Relaxed surfaces of LaGa (Cmcm)

Miller indices refer to the conventional cell with roughly a = 4.6 Å, b = 11.4 Å, c = 4.3 Å. A slab's termination, or an adsorbate's site, needn't be the most stable one. Unless it was free, the lattice is the bulk crystal's, which may come from another functional.

A (111) slab (8 Ga and 8 La atoms, net moment 0.6 μB), relaxed in r2SCAN:
16
Lattice="6.261 0 0 -1.6889 5.9493 0 0 0 25.7755" pbc="T T F"
La 2.703 0.554 8.131
Ga 4.152 5.815 8.126
La -0.484 3.077 8.664
Ga 2.682 3.824 8.9
Ga 1.21 4.894 10.832
La 4.336 5.709 11.2
La 2.905 2.173 11.682
Ga -0.235 2.997 11.89
Ga 4.602 3.99 13.885
La 1.462 4.815 14.093
La 0.031 1.279 14.575
Ga 3.157 2.093 14.943
Ga 1.685 3.164 16.875
La 4.851 3.911 17.111
La 3.352 0.484 17.644
Ga 0.215 1.173 17.649

A (010) slab (6 Ga and 6 La atoms, net moment 0.6 μB), relaxed in r2SCAN:
12
Lattice="4.2488 0 0 0 4.5987 0 0 0 30.3124" pbc="T T F"
La 1.062 0 7.889
Ga 3.187 2.299 8.635
Ga 1.062 2.299 10.176
La 3.187 0 11.023
La 1.062 2.299 13.56
Ga 3.187 0 14.381
Ga 1.062 0 15.932
La 3.187 2.299 16.752
La 1.062 0 19.29
Ga 3.187 2.299 20.137
Ga 1.062 2.299 21.678
La 3.187 0 22.424

A (112) slab (12 Ga and 12 La atoms), relaxed in r2SCAN:
24
Lattice="6.1844 0 0 -2.7648 9.5368 0 0 0 26.7959" pbc="T T F"
La 0.77 7.525 8.507
Ga -2.216 8.662 8.519
La 1.754 1.86 9.071
Ga 4.896 0.667 9.462
Ga 1.788 4.86 9.891
La 4.889 3.862 10.178
La 3.403 7.456 11.193
Ga 0.309 6.368 11.377
Ga 0.058 1.15 11.66
La 0.342 9.467 12.064
La 1.584 3.713 12.835
Ga 4.665 2.635 13.113
Ga 1.519 6.83 13.683
La -1.584 5.751 13.961
La 3.077 9.534 14.732
Ga -0.058 8.314 15.136
Ga -0.309 3.096 15.419
La 2.781 2.008 15.603
La 1.295 5.603 16.618
Ga 4.397 4.605 16.905
Ga 1.289 8.797 17.333
La -1.754 7.604 17.724
Ga 2.216 0.802 18.277
La 5.414 1.939 18.289

A (100) slab (10 Ga and 10 La atoms, net moment 2.7 μB), relaxed in r2SCAN:
20
Lattice="4.2488 0 0 0 11.4821 0 0 0 24.8374" pbc="T T F"
La 1.062 1.679 7.924
La 3.187 9.803 7.924
Ga 1.062 5.029 8.207
Ga 3.187 6.453 8.207
Ga 3.187 0.758 10.008
Ga 1.062 10.724 10.008
La 3.187 4.009 10.235
La 1.062 7.473 10.235
La 1.062 1.58 12.419
Ga 1.062 4.974 12.419
Ga 3.187 6.508 12.419
La 3.187 9.902 12.419
La 3.187 4.009 14.602
La 1.062 7.473 14.602
Ga 3.187 0.758 14.83
Ga 1.062 10.724 14.83
Ga 1.062 5.029 16.63
Ga 3.187 6.453 16.63
La 1.062 1.679 16.913
La 3.187 9.803 16.913

A (131) slab (10 Ga and 10 La atoms, net moment 1.4 μB), relaxed in r2SCAN:
20
Lattice="6.261 0 0 1.1944 7.4076 0 0 0 26.1213" pbc="T T F"
La 4.091 6.303 7.938
Ga 1.336 1.575 8.332
Ga 7.28 6.917 8.436
La 4.397 2.182 8.69
La 1.232 4.237 10.128
Ga 5.749 7.061 10.572
Ga 4.336 4.839 10.706
La 1.472 0.266 11.178
La 4.587 2.249 12.651
Ga 2.92 5.021 12.939
Ga 1.447 2.917 13.182
La 6.04 5.689 13.471
La 1.7 0.264 14.943
Ga 6.291 3.099 15.415
Ga 4.879 0.877 15.549
La 3.135 3.701 15.993
La 6.231 5.755 17.431
Ga 3.348 1.021 17.685
Ga 3.031 6.362 17.789
La 0.276 1.634 18.183

A (130) slab (8 Ga and 8 La atoms, net moment 3.6 μB), relaxed in r2SCAN:
16
Lattice="4.2488 0 0 0 8.9746 0 0 0 25.6513" pbc="T T F"
La 1.062 2.465 8.161
Ga 1.062 5.696 8.262
La 3.187 8.031 8.618
Ga 3.187 4.619 8.996
Ga 1.062 0.462 10.644
La 1.062 6.177 11.288
La 3.187 2.722 11.585
Ga 3.187 8.461 11.88
Ga 1.062 3.773 13.771
La 1.062 0.537 14.066
La 3.187 6.056 14.363
Ga 3.187 2.797 15.007
Ga 1.062 7.615 16.655
La 1.062 4.202 17.033
Ga 3.187 6.538 17.389
La 3.187 0.794 17.49

A (113) slab (16 Ga and 16 La atoms, net moment 1.1 μB), relaxed in r2SCAN:
32
Lattice="6.1844 0 0 -1.055 13.4935 0 0 0 25.541" pbc="T T F"
La 3.148 5.193 8.07
La 2.304 10.906 8.312
Ga -0.013 4.201 8.525
Ga -0.731 12.026 8.49
La 1.479 1.248 9.15
Ga 3.29 8.034 9.254
La 0.223 7.102 9.452
Ga 3.614 13.386 9.643
Ga 1.667 4.08 10.511
La 4.995 10.383 10.933
La 4.711 2.899 10.985
Ga 1.916 9.338 10.988
Ga 6.133 0.059 11.789
La 3.266 6.464 11.985
La 1.898 12.328 12.095
Ga 0.235 5.342 12.222
Ga 3.184 9.451 13.319
La 1.522 2.464 13.446
La 0.154 8.329 13.556
Ga 4.526 1.24 13.752
La 4.609 4.41 14.608
Ga 1.504 5.455 14.553
La 4.893 11.894 14.556
Ga 1.752 10.713 15.03
Ga 5.99 1.407 15.898
La 3.196 7.691 16.089
Ga 0.13 6.759 16.287
La 2.996 0.052 16.391
Ga 3.433 10.592 17.016
Ga 4.151 2.767 17.051
La 1.116 3.887 17.229
La 0.272 9.6 17.471
